Relaxed structures from a DFT study of the aqueous equilibrium [Au(H2O)2]⁺ + C2H3O2⁻ ⇌ [Au(C2H3O2)(H2O)] + H2O; ligand, in any protonation state: acetate

They can include metastable forms and fragments. Learned potentials proposed many of the starting structures.

A dissolved species (1 Au, 2 C, 5 H and 3 O atoms, singlet), relaxed in B3LYP-D4 in a continuum of water:
11
pbc="F F F"
Au 1.292 -0.952 -0.673
O 0.403 0.467 0.464
C -0.891 0.636 0.441
C -1.38 1.71 1.387
O -1.665 -0.022 -0.263
H -0.745 2.606 1.318
H -1.306 1.33 2.419
H -2.425 1.967 1.175
O 2.348 -2.384 -1.768
H 2.487 -2.119 -2.695
H 1.882 -3.24 -1.806

A dissolved species (1 Au, 2 C, 5 H and 3 O atoms, singlet), relaxed in B3LYP-D4 in a continuum of water:
11
pbc="F F F"
Au -1.536 -0.681 -0.282
O 0.23 0.264 -0.581
C 1.021 0.527 0.422
C 2.318 1.192 0.017
O 0.766 0.249 1.6
H 2.83 1.61 0.893
H 2.969 0.433 -0.448
H 2.137 1.977 -0.73
O -3.37 -1.65 -0.037
H -3.308 -2.606 -0.213
H -4.058 -1.315 -0.641

A dissolved species with 12 outer waters (1 Au, 2 C, 29 H and 15 O atoms, singlet), relaxed in B3LYP-D4 in a continuum of water:
47
pbc="F F F"
Au -0.265 1.205 0.356
O 1.464 2.285 0.373
C 2.205 2.327 1.44
C 3.479 3.118 1.285
O 1.908 1.76 2.506
H 4.034 3.156 2.23
H 4.102 2.648 0.508
H 3.243 4.137 0.945
O -1.984 0.074 0.326
H -1.971 -0.535 -0.472
H -2.819 0.643 0.363
O -3.998 1.658 0.748
H -4.193 2.283 0.033
H -3.531 2.193 1.445
O -1.145 -1.607 2.497
H -0.175 -1.408 2.49
H -1.528 -0.993 1.839
O -2.612 2.973 2.69
H -2.156 3.744 2.318
H -1.888 2.397 3.044
O 1.755 -2.333 -0.072
H 1.574 -1.778 -0.867
H 0.922 -2.834 0.063
O 0.928 -2.12 -4.704
H 0.937 -1.546 -5.485
H -0.019 -2.383 -4.589
O -1.472 -1.645 -1.596
H -1.279 -2.373 -0.958
H -0.582 -1.268 -1.815
O 1.559 -1.117 2.399
H 1.716 -1.44 1.479
H 1.678 -0.148 2.368
O -1.661 -2.855 -4.086
H -1.715 -2.425 -3.198
H -2.355 -2.433 -4.614
O -0.637 1.354 3.744
H 0.207 1.476 3.258
H -0.893 0.435 3.556
O 1.06 -0.813 -2.278
H 1.471 0.083 -2.309
H 1.132 -1.202 -3.182
O -0.803 -3.416 0.421
H -1.094 -4.328 0.569
H -1.007 -2.917 1.249
O 2.33 1.655 -2.199
H 1.978 2.318 -2.812
H 2.102 1.992 -1.305
